Relaxed surfaces of Ti2FeHg (P4/nmm)

Miller indices refer to the conventional cell with roughly a = 3.0 Å, c = 13.9 Å. A slab's termination, or an adsorbate's site, needn't be the most stable one. Unless it was free, the lattice is the bulk crystal's, which may come from another functional.

A (001) slab (4 Fe, 4 Hg and 8 Ti atoms), relaxed in r2SCAN:
16
Lattice="3.071 0 0 0 3.071 0 0 0 40.1048" pbc="T T F"
Hg 0 1.536 7.362
Ti 1.536 0 9.341
Fe 0 1.536 10.732
Ti 1.536 0 12.198
Ti 0 1.536 14.051
Fe 1.536 0 15.499
Ti 0 1.536 16.912
Hg 1.536 0 18.913
Hg 0 1.536 21.192
Ti 1.536 0 23.193
Fe 0 1.536 24.606
Ti 1.536 0 26.054
Ti 0 1.536 27.907
Fe 1.536 0 29.372
Ti 0 1.536 30.764
Hg 1.536 0 32.743

A (103) slab (20 Fe, 20 Hg and 40 Ti atoms), relaxed in r2SCAN with the first 24 atoms held:
80
Lattice="3.071 0 0 0 33.2411 0 0 0 27.2359" pbc="T T F"
Fe 0 16.05 11.744
Fe 0 32.671 11.744
Ti 1.536 13.992 12.218
Ti 1.536 30.613 12.218
Ti 0 11.589 12.462
Ti 0 28.209 12.462
Fe 1.536 9.53 12.936
Fe 1.536 26.151 12.936
Ti 0 7.51 13.436
Ti 0 24.131 13.436
Hg 0 2.262 13.63
Hg 1.536 4.996 13.606
Hg 0 18.883 13.63
Hg 1.536 21.616 13.606
Ti 1.536 16.368 13.8
Ti 1.536 32.989 13.8
Fe 0 14.348 14.3
Fe 0 30.969 14.3
Ti 1.536 12.29 14.774
Ti 1.536 28.91 14.774
Ti 0 9.886 15.018
Ti 0 26.507 15.018
Fe 1.536 7.828 15.492
Fe 1.536 24.448 15.492
Ti 0 14.846 7.522
Ti 0 31.467 7.522
Hg 0 5.461 8.039
Fe 1.536 13.042 8.033
Hg 0 22.082 8.039
Fe 1.536 29.663 8.033
Hg 1.536 8.308 8.263
Ti 0 10.923 8.346
Hg 1.536 24.928 8.263
Ti 0 27.544 8.346
Ti 1.536 2.937 8.772
Ti 1.536 19.557 8.772
Fe 0 0.969 9.115
Fe 0 17.59 9.115
Ti 1.536 15.614 9.754
Ti 1.536 32.234 9.754
Ti 0 13.294 9.983
Ti 0 29.915 9.983
Fe 1.536 11.209 10.392
Fe 1.536 27.83 10.392
Ti 0 9.237 10.752
Ti 0 25.858 10.752
Hg 0 4.137 10.994
Hg 1.536 6.787 10.988
Hg 0 20.757 10.994
Hg 1.536 23.407 10.988
Ti 1.536 1.564 11.132
Ti 1.536 18.185 11.132
Ti 0 5.693 16.104
Ti 0 22.314 16.104
Hg 0 0.471 16.248
Hg 1.536 3.121 16.242
Hg 0 17.091 16.248
Hg 1.536 19.741 16.242
Ti 1.536 14.641 16.484
Ti 1.536 31.262 16.484
Fe 0 12.669 16.844
Fe 0 29.29 16.844
Ti 1.536 10.584 17.252
Ti 1.536 27.204 17.252
Ti 0 8.264 17.482
Ti 0 24.885 17.482
Fe 1.536 6.288 18.121
Fe 1.536 22.909 18.121
Ti 0 4.321 18.464
Ti 0 20.941 18.464
Ti 1.536 12.955 18.89
Ti 1.536 29.575 18.89
Hg 0 15.57 18.973
Hg 0 32.191 18.973
Hg 1.536 1.796 19.197
Fe 0 10.836 19.203
Hg 1.536 18.417 19.197
Fe 0 27.457 19.203
Ti 1.536 9.032 19.714
Ti 1.536 25.653 19.714

A (100) slab (16 Fe, 16 Hg and 32 Ti atoms, net moment 0.1 μB), relaxed in r2SCAN:
64
Lattice="3.071 0 0 0 27.8366 0 0 0 26.6596" pbc="T T F"
Hg 1.536 21.999 7.49
Ti 0 10.47 7.69
Ti 0 13.272 8.089
Fe 1.536 24.995 8.069
Ti 1.536 0.505 8.201
Hg 0 19.425 8.164
Ti 1.536 3.333 8.357
Hg 1.536 8.065 8.366
Fe 0 16.573 8.622
Fe 1.536 11.739 9.231
Hg 0 5.61 9.332
Ti 0 23.589 9.331
Fe 0 1.799 9.605
Ti 0 26.448 9.625
Ti 1.536 14.877 9.852
Ti 1.536 17.774 10.068
Ti 0 9.92 10.347
Hg 1.536 21.551 10.726
Ti 1.536 3.405 11.049
Ti 0 12.81 10.994
Fe 1.536 24.91 11.031
Ti 1.536 0.419 11.148
Hg 1.536 7.703 11.502
Fe 0 16.121 11.52
Hg 0 19.373 12.001
Fe 1.536 11.041 12.16
Ti 0 23.429 12.476
Fe 0 1.911 12.626
Ti 0 26.313 12.58
Hg 0 5.298 12.666
Ti 1.536 14.395 12.78
Ti 1.536 17.227 13.236
Ti 0 9.423 13.424
Ti 0 12.256 13.879
Hg 1.536 21.352 13.993
Fe 1.536 24.739 14.033
Ti 1.536 0.338 14.08
Ti 1.536 3.222 14.184
Fe 0 15.609 14.5
Hg 1.536 7.278 14.659
Fe 1.536 10.53 15.14
Hg 0 18.948 15.158
Ti 0 26.232 15.511
Fe 0 1.74 15.628
Ti 0 23.246 15.611
Ti 1.536 13.841 15.666
Hg 0 5.1 15.934
Ti 1.536 16.731 16.313
Ti 0 8.877 16.592
Ti 0 11.774 16.808
Ti 1.536 0.203 17.034
Fe 1.536 24.852 17.054
Ti 1.536 3.062 17.329
Hg 1.536 21.041 17.328
Fe 0 14.912 17.428
Fe 1.536 10.078 18.038
Hg 0 18.586 18.294
Ti 0 23.317 18.302
Hg 1.536 7.226 18.495
Ti 0 26.145 18.459
Fe 0 1.656 18.59
Ti 1.536 13.378 18.57
Ti 1.536 16.181 18.97
Hg 0 4.652 19.17

A (102) slab (16 Fe, 16 Hg and 32 Ti atoms), relaxed in r2SCAN:
64
Lattice="3.071 0 0 0 30.2712 0 0 0 25.3966" pbc="T T F"
Fe 0 4.076 7.626
Fe 0 19.212 7.626
Hg 1.536 9.522 8.029
Ti 0 12.007 7.97
Hg 1.536 24.657 8.029
Ti 0 27.143 7.97
Hg 0 6.942 8.058
Hg 0 22.078 8.058
Ti 1.536 2.102 8.283
Ti 1.536 17.237 8.283
Ti 0 14.733 8.913
Ti 0 29.868 8.913
Ti 1.536 4.802 9.326
Ti 1.536 19.938 9.326
Fe 1.536 12.913 9.72
Fe 1.536 28.048 9.72
Fe 0 2.758 10.163
Fe 0 17.893 10.163
Ti 0 10.923 10.411
Ti 0 26.058 10.411
Ti 1.536 0.758 10.95
Ti 1.536 15.894 10.95
Hg 1.536 8.528 10.998
Hg 1.536 23.664 10.998
Hg 0 5.951 11.506
Hg 0 21.087 11.506
Ti 0 13.598 11.664
Ti 0 28.734 11.664
Ti 1.536 3.441 12.12
Ti 1.536 18.576 12.12
Fe 1.536 11.674 12.466
Fe 1.536 26.809 12.466
Fe 0 1.593 12.931
Fe 0 16.728 12.931
Ti 0 9.826 13.277
Ti 0 24.961 13.277
Ti 1.536 14.803 13.733
Ti 1.536 29.939 13.733
Hg 1.536 7.315 13.891
Hg 1.536 22.451 13.891
Hg 0 4.738 14.399
Ti 0 12.508 14.447
Hg 0 19.874 14.399
Ti 0 27.644 14.447
Ti 1.536 2.343 14.986
Ti 1.536 17.479 14.986
Fe 1.536 10.508 15.234
Fe 1.536 25.644 15.234
Fe 0 0.354 15.677
Fe 0 15.489 15.677
Ti 0 8.464 16.071
Ti 0 23.599 16.071
Ti 1.536 13.669 16.484
Ti 1.536 28.805 16.484
Ti 0 11.165 17.113
Ti 0 26.3 17.113
Hg 1.536 6.324 17.339
Hg 1.536 21.46 17.339
Ti 1.536 1.259 17.427
Hg 0 3.744 17.368
Ti 1.536 16.395 17.427
Hg 0 18.88 17.368
Fe 1.536 9.19 17.771
Fe 1.536 24.326 17.771

A (205) slab (20 Fe, 20 Hg and 40 Ti atoms, net moment 0.6 μB), relaxed in r2SCAN with the first 32 atoms held:
80
Lattice="3.071 0 0 0 31.6422 0 0 0 27.7739" pbc="T T F"
Ti 0 9.529 11.378
Ti 0 28.591 11.421
Fe 0 16.414 11.687
Hg 1.536 7.037 11.751
Hg 0 4.314 11.996
Fe 1.536 26.578 12.059
Ti 1.536 14.401 12.326
Ti 1.536 1.821 12.368
Ti 0 24.605 12.72
Ti 0 12.025 12.763
Fe 0 31.49 13.029
Hg 1.536 22.112 13.093
Hg 0 19.39 13.338
Fe 1.536 10.012 13.402
Ti 1.536 16.897 13.711
Ti 1.536 29.477 13.668
Ti 0 8.039 14.063
Ti 0 27.101 14.106
Hg 1.536 5.546 14.436
Fe 0 14.924 14.372
Hg 0 2.823 14.681
Fe 1.536 25.088 14.744
Ti 1.536 12.911 15.011
Ti 1.536 0.331 15.054
Ti 0 10.535 15.448
Ti 0 23.115 15.406
Fe 0 30 15.715
Hg 1.536 20.622 15.778
Hg 0 17.899 16.023
Fe 1.536 8.521 16.087
Ti 1.536 15.407 16.396
Ti 1.536 27.987 16.353
Hg 0 21.988 7.434
Hg 1.536 24.728 7.522
Ti 0 14.839 7.581
Ti 0 27.278 7.618
Fe 0 2.92 7.941
Fe 1.536 13.091 8.246
Ti 1.536 0.894 8.429
Ti 1.536 19.6 8.421
Ti 0 11.022 8.728
Hg 0 5.828 8.804
Ti 0 29.951 8.797
Hg 1.536 8.483 8.904
Fe 0 17.685 8.924
Fe 1.536 28.069 9.432
Ti 1.536 3.5 9.693
Ti 1.536 15.796 9.741
Ti 0 26.04 9.978
Ti 0 13.505 10.168
Fe 0 1.36 10.359
Hg 1.536 23.604 10.375
Hg 0 21.005 10.527
Fe 1.536 11.452 10.74
Ti 1.536 18.472 10.899
Ti 1.536 30.915 10.955
Ti 0 25.663 16.819
Ti 0 6.464 16.874
Fe 0 13.484 17.033
Hg 1.536 3.931 17.247
Hg 0 1.331 17.399
Fe 1.536 23.576 17.415
Ti 1.536 11.431 17.606
Ti 1.536 30.538 17.796
Ti 0 9.14 18.033
Ti 0 21.436 18.08
Fe 0 28.509 18.342
Fe 1.536 7.251 18.85
Hg 0 16.453 18.87
Ti 1.536 13.914 19.045
Hg 1.536 19.108 18.969
Ti 1.536 26.627 18.977
Ti 0 24.041 19.345
Ti 0 5.335 19.353
Fe 0 11.845 19.527
Fe 1.536 22.016 19.833
Ti 1.536 10.097 20.193
Ti 1.536 29.3 20.156
Hg 0 0.208 20.252
Hg 1.536 2.948 20.34

A (207) slab (20 Fe, 20 Hg and 40 Ti atoms, net moment 2.2 μB), relaxed in r2SCAN with the first 30 atoms held:
80
Lattice="3.071 0 0 0 35.0368 0 0 0 26.7569" pbc="T T F"
Fe 1.536 21.849 11.31
Ti 1.536 12.03 11.458
Hg 0 14.55 11.472
Hg 1.536 17.278 11.647
Ti 0 19.798 11.661
Fe 0 9.979 11.809
Ti 1.536 7.891 12.132
Ti 0 5.476 12.2
Fe 1.536 3.389 12.523
Ti 1.536 28.606 12.671
Hg 0 31.126 12.685
Ti 0 1.338 12.874
Hg 1.536 33.854 12.86
Fe 0 26.555 13.022
Ti 1.536 24.467 13.344
Ti 0 22.053 13.413
Fe 1.536 19.965 13.735
Ti 1.536 10.145 13.883
Hg 0 12.666 13.897
Hg 1.536 15.394 14.072
Ti 0 17.914 14.086
Fe 0 8.094 14.234
Ti 0 3.592 14.625
Ti 1.536 6.007 14.557
Fe 1.536 1.505 14.948
Ti 1.536 26.722 15.096
Hg 0 29.242 15.11
Hg 1.536 31.97 15.285
Ti 0 34.49 15.299
Fe 0 24.671 15.447
Hg 0 34.797 7.343
Ti 0 9.061 7.481
Hg 1.536 2.524 7.757
Fe 1.536 7.226 7.879
Ti 1.536 32.276 7.901
Ti 0 5.104 8.032
Fe 0 30.347 8.33
Ti 0 25.573 8.613
Ti 1.536 28.262 8.649
Hg 0 16.192 8.681
Ti 1.536 13.615 9.141
Hg 1.536 19.07 9.088
Fe 1.536 23.703 9.132
Fe 0 11.594 9.165
Ti 0 21.68 9.257
Ti 0 7.338 9.848
Ti 1.536 9.657 9.755
Fe 1.536 5.24 10.103
Ti 1.536 30.66 10.248
Hg 0 33.219 10.208
Ti 0 3.256 10.324
Hg 1.536 0.801 10.372
Fe 0 28.451 10.619
Ti 1.536 26.317 10.867
Ti 0 23.949 11.054
Ti 1.536 22.571 15.703
Ti 0 20.203 15.89
Fe 1.536 18.069 16.138
Ti 1.536 8.227 16.433
Hg 0 10.682 16.385
Hg 1.536 13.301 16.549
Ti 0 15.86 16.509
Fe 0 6.244 16.654
Ti 1.536 4.145 16.909
Ti 0 1.827 17.002
Ti 1.536 24.84 17.5
Fe 0 22.817 17.625
Ti 0 32.906 17.616
Fe 1.536 34.927 17.592
Hg 0 27.45 17.669
Ti 0 18.258 18.108
Ti 1.536 20.947 18.144
Hg 1.536 30.328 18.076
Fe 1.536 16.174 18.427
Ti 1.536 6.379 18.725
Fe 0 4.257 18.878
Ti 0 14.245 18.856
Hg 0 8.959 19
Ti 1.536 2.422 19.276
Hg 1.536 11.723 19.414

A (207) slab (20 Fe, 20 Hg and 40 Ti atoms), relaxed in r2SCAN with the first 30 atoms held:
80
Lattice="3.071 0 0 0 35.0368 0 0 0 26.6499" pbc="T T F"
Ti 0 23.567 11.001
Fe 0 13.747 11.149
Ti 0 9.245 11.54
Ti 1.536 11.66 11.472
Fe 1.536 7.157 11.863
Ti 1.536 32.375 12.011
Hg 0 34.895 12.025
Hg 1.536 2.586 12.2
Ti 0 5.106 12.214
Fe 0 30.324 12.362
Ti 1.536 28.236 12.685
Ti 0 25.821 12.753
Fe 1.536 23.734 13.075
Ti 1.536 13.914 13.224
Hg 0 16.434 13.237
Hg 1.536 19.162 13.413
Ti 0 21.683 13.426
Fe 0 11.863 13.575
Ti 1.536 9.776 13.897
Ti 0 7.361 13.965
Fe 1.536 5.273 14.288
Ti 1.536 30.49 14.436
Hg 0 33.011 14.45
Hg 1.536 0.702 14.625
Ti 0 3.222 14.639
Fe 0 28.439 14.787
Ti 1.536 26.352 15.11
Ti 0 23.937 15.178
Fe 1.536 21.849 15.5
Ti 1.536 12.03 15.649
Hg 1.536 6.264 7.272
Ti 0 8.67 7.679
Fe 0 34.013 7.799
Hg 0 20.139 7.906
Ti 0 29.277 7.976
Ti 1.536 31.922 7.999
Ti 1.536 17.596 8.341
Hg 1.536 22.873 8.367
Fe 1.536 27.398 8.496
Ti 0 25.422 8.554
Hg 0 1.729 9.024
Fe 0 15.797 9.006
Ti 1.536 13.667 9.124
Ti 0 11.057 9.207
Fe 1.536 9.048 9.546
Hg 1.536 4.28 9.638
Ti 1.536 34.35 9.614
Ti 0 6.852 9.807
Fe 0 32.153 9.965
Ti 1.536 30.002 10.237
Ti 0 27.647 10.416
Hg 0 18.447 10.692
Fe 1.536 25.522 10.663
Ti 1.536 15.91 10.894
Hg 1.536 21.083 10.912
Hg 0 14.514 15.739
Ti 0 19.687 15.756
Fe 0 10.075 15.986
Hg 1.536 17.15 15.958
Ti 1.536 7.95 16.233
Ti 0 5.595 16.413
Fe 1.536 3.444 16.684
Ti 1.536 28.745 16.842
Ti 0 1.247 17.035
Hg 0 31.317 17.012
Fe 0 26.548 17.103
Ti 1.536 24.539 17.443
Ti 0 21.93 17.526
Fe 1.536 19.8 17.643
Hg 1.536 33.868 17.625
Ti 1.536 10.174 18.096
Fe 0 8.199 18.153
Hg 0 12.724 18.283
Ti 0 18.001 18.309
Ti 0 3.674 18.65
Ti 1.536 6.32 18.674
Hg 1.536 15.458 18.744
Fe 1.536 1.584 18.851
Ti 1.536 26.928 18.97
Hg 0 29.334 19.378

A (101) slab (16 Fe, 16 Hg and 32 Ti atoms), relaxed in r2SCAN:
64
Lattice="3.071 0 0 0 28.3403 0 0 0 26.8348" pbc="T T F"
Ti 0 9.982 7.706
Ti 0 24.153 7.706
Ti 0 12.784 8.167
Ti 0 26.954 8.167
Hg 1.536 7.525 8.299
Hg 1.536 21.695 8.299
Hg 0 4.949 8.729
Hg 0 19.119 8.729
Fe 0 1.972 8.868
Fe 0 16.142 8.868
Fe 1.536 11.232 9.276
Fe 1.536 25.402 9.276
Ti 1.536 0.193 9.992
Ti 1.536 14.364 9.992
Ti 0 9.378 10.33
Ti 0 23.548 10.33
Ti 1.536 3.095 10.378
Ti 1.536 17.265 10.378
Ti 0 12.246 11.064
Ti 0 26.416 11.064
Hg 1.536 7.153 11.398
Hg 1.536 21.323 11.398
Fe 0 1.342 11.704
Fe 0 15.512 11.704
Fe 1.536 10.415 12.183
Fe 1.536 24.585 12.183
Hg 0 4.73 12.29
Hg 0 18.9 12.29
Ti 1.536 13.76 12.91
Ti 1.536 27.93 12.91
Ti 1.536 2.434 13.409
Ti 0 8.741 13.426
Ti 1.536 16.604 13.409
Ti 0 22.911 13.426
Ti 0 11.585 13.925
Ti 0 25.755 13.925
Hg 1.536 6.445 14.544
Hg 1.536 20.615 14.544
Fe 0 0.76 14.652
Fe 0 14.93 14.652
Fe 1.536 9.833 15.131
Fe 1.536 24.003 15.131
Hg 0 4.022 15.436
Hg 0 18.192 15.436
Ti 1.536 13.1 15.771
Ti 1.536 27.27 15.771
Ti 1.536 1.797 16.505
Ti 0 8.08 16.456
Ti 1.536 15.967 16.505
Ti 0 22.25 16.456
Ti 0 10.982 16.843
Ti 0 25.152 16.843
Fe 0 14.113 17.559
Fe 0 28.283 17.559
Fe 1.536 9.203 17.967
Fe 1.536 23.373 17.967
Hg 1.536 6.226 18.106
Hg 1.536 20.396 18.106
Hg 0 3.65 18.536
Hg 0 17.821 18.536
Ti 1.536 12.561 18.668
Ti 1.536 26.731 18.668
Ti 1.536 1.193 19.129
Ti 1.536 15.363 19.129
